Relaxed crystal structures

Bi4As2S3 (P-3m1), relaxed in HSE06+D3:
{"group": "P-3m1", "cell": {"a": 4.051, "c": 15.814}, "sites": [["Bi", "2c", 0, 0, 0.3375], ["Bi", "2d", "1/3", "2/3", 0.1134], ["As", "2d", "1/3", "2/3", 0.7861], ["S", "1a", 0, 0, 0], ["S", "2d", "1/3", "2/3", 0.4232]]}

Li4Be2As2S (P-3m1), relaxed in HSE06+D3:
{"group": "P-3m1", "cell": {"a": 3.834, "c": 9.78}, "sites": [["S", "1a", 0, 0, 0], ["Li", "2c", 0, 0, 0.2431], ["Li", "2d", "1/3", "2/3", 0.0831], ["As", "2d", "1/3", "2/3", 0.3492], ["Be", "2d", "1/3", "2/3", 0.5834]]}

Li2Be4CN2 (P-3m1), relaxed in HSE06+D3:
{"group": "P-3m1", "cell": {"a": 2.98, "c": 7.665}, "sites": [["C", "1a", 0, 0, 0], ["Be", "2c", 0, 0, 0.2428], ["Be", "2d", "1/3", "2/3", 0.08], ["N", "2d", "1/3", "2/3", 0.3055], ["Li", "2d", "1/3", "2/3", 0.5815]]}

Ca2MgH6 (P-3m1), relaxed in HSE06+D3:
{"group": "P-3m1", "cell": {"a": 3.668, "c": 8.629}, "sites": [["Mg", "1a", 0, 0, 0], ["H", "2c", 0, 0, 0.2255], ["H", "2d", "1/3", "2/3", 0.0619], ["Ca", "2d", "1/3", "2/3", 0.3177], ["H", "2d", "1/3", "2/3", 0.5887]]}

CaH2 (Fm-3m), relaxed in HSE06+D3:
{"group": "Fm-3m", "cell": {"a": 5.337}, "sites": [["Ca", "4a", 0, 0, 0], ["H", "8c", 0.25, 0.25, 0.25]]}

Sr2CaH6 (P-3m1), relaxed in HSE06+D3:
{"group": "P-3m1", "cell": {"a": 3.98, "c": 9.728}, "sites": [["Ca", "1a", 0, 0, 0], ["H", "2c", 0, 0, 0.2371], ["H", "2d", "1/3", "2/3", 0.0722], ["Sr", "2d", "1/3", "2/3", 0.3262], ["H", "2d", "1/3", "2/3", 0.5842]]}

SrCa2H6 (P-3m1), relaxed in HSE06+D3:
{"group": "P-3m1", "cell": {"a": 3.881, "c": 9.474}, "sites": [["Sr", "1a", 0, 0, 0], ["H", "2c", 0, 0, 0.2623], ["H", "2d", "1/3", "2/3", 0.0954], ["Ca", "2d", "1/3", "2/3", 0.3403], ["H", "2d", "1/3", "2/3", 0.5824]]}

MgH2 (P-3m1), relaxed in r2SCAN+rVV10:
{"group": "P-3m1", "cell": {"a": 3.006, "c": 12.749}, "sites": [["Mg", "1a", 0, 0, 0], ["H", "2c", 0, 0, 0.2635], ["H", "2d", "1/3", "2/3", 0.072], ["Mg", "2d", "1/3", "2/3", 0.6644], ["H", "2d", "1/3", "2/3", 0.4072]]}

Li4Be2P2S (P-3m1), relaxed in HSE06+D3:
{"group": "P-3m1", "cell": {"a": 3.733, "c": 9.6}, "sites": [["S", "1a", 0, 0, 0], ["Li", "2c", 0, 0, 0.2483], ["Li", "2d", "1/3", "2/3", 0.0887], ["P", "2d", "1/3", "2/3", 0.3531], ["Be", "2d", "1/3", "2/3", 0.582]]}

MgSi4C4 (P-3m1), relaxed in r2SCAN+rVV10:
{"group": "P-3m1", "cell": {"a": 3.067, "c": 11.955}, "sites": [["Mg", "1a", 0, 0, 0], ["C", "2d", "1/3", "2/3", 0.1325], ["Si", "2d", "1/3", "2/3", 0.8107], ["C", "2d", "1/3", "2/3", 0.6532], ["Si", "2c", 0, 0, 0.4005]]}

BeB2C4N2 (P-3m1), relaxed in r2SCAN+rVV10:
{"group": "P-3m1", "cell": {"a": 2.53, "c": 9.489}, "sites": [["Be", "1a", 0, 0, 0], ["N", "2d", "1/3", "2/3", 0.1293], ["B", "2d", "1/3", "2/3", 0.8029], ["C", "2d", "1/3", "2/3", 0.6355], ["C", "2c", 0, 0, 0.4188]]}

Mg5N2S2 (P-3m1), relaxed in r2SCAN+rVV10:
{"group": "P-3m1", "cell": {"a": 3.51, "c": 11.779}, "sites": [["Mg", "1a", 0, 0, 0], ["S", "2d", "1/3", "2/3", 0.1314], ["Mg", "2c", 0, 0, 0.2628], ["N", "2d", "1/3", "2/3", 0.6188], ["Mg", "2d", "1/3", "2/3", 0.4265]]}

Mg3Al2C2S2 (P-3m1), relaxed in r2SCAN+rVV10:
{"group": "P-3m1", "cell": {"a": 3.472, "c": 11.947}, "sites": [["Mg", "1a", 0, 0, 0], ["S", "2d", "1/3", "2/3", 0.1302], ["Mg", "2c", 0, 0, 0.2609], ["C", "2d", "1/3", "2/3", 0.6089], ["Al", "2d", "1/3", "2/3", 0.4292]]}

BaSr2H6 (P-3m1), relaxed in HSE06+D3:
{"group": "P-3m1", "cell": {"a": 4.184, "c": 10.252}, "sites": [["Ba", "1a", 0, 0, 0], ["H", "2c", 0, 0, 0.2622], ["H", "2d", "1/3", "2/3", 0.0972], ["Sr", "2d", "1/3", "2/3", 0.3405], ["H", "2d", "1/3", "2/3", 0.5827]]}

Li4Be2P2Se (P-3m1), relaxed in HSE06+D3:
{"group": "P-3m1", "cell": {"a": 3.785, "c": 9.778}, "sites": [["Se", "1a", 0, 0, 0], ["Li", "2c", 0, 0, 0.2558], ["Li", "2d", "1/3", "2/3", 0.0977], ["P", "2d", "1/3", "2/3", 0.3563], ["Be", "2d", "1/3", "2/3", 0.5805]]}

Mg3Be2P2S2 (P-3m1), relaxed in HSE06+D3:
{"group": "P-3m1", "cell": {"a": 3.584, "c": 12.128}, "sites": [["Mg", "1a", 0, 0, 0], ["S", "2d", "1/3", "2/3", 0.1246], ["Mg", "2c", 0, 0, 0.2492], ["P", "2d", "1/3", "2/3", 0.6173], ["Be", "2d", "1/3", "2/3", 0.4365]]}

Ca2MgBe2P2S2 (P-3m1), relaxed in HSE06+D3:
{"group": "P-3m1", "cell": {"a": 3.698, "c": 12.936}, "sites": [["Mg", "1a", 0, 0, 0], ["S", "2d", "1/3", "2/3", 0.1135], ["Ca", "2c", 0, 0, 0.2492], ["P", "2d", "1/3", "2/3", 0.6084], ["Be", "2d", "1/3", "2/3", 0.4383]]}
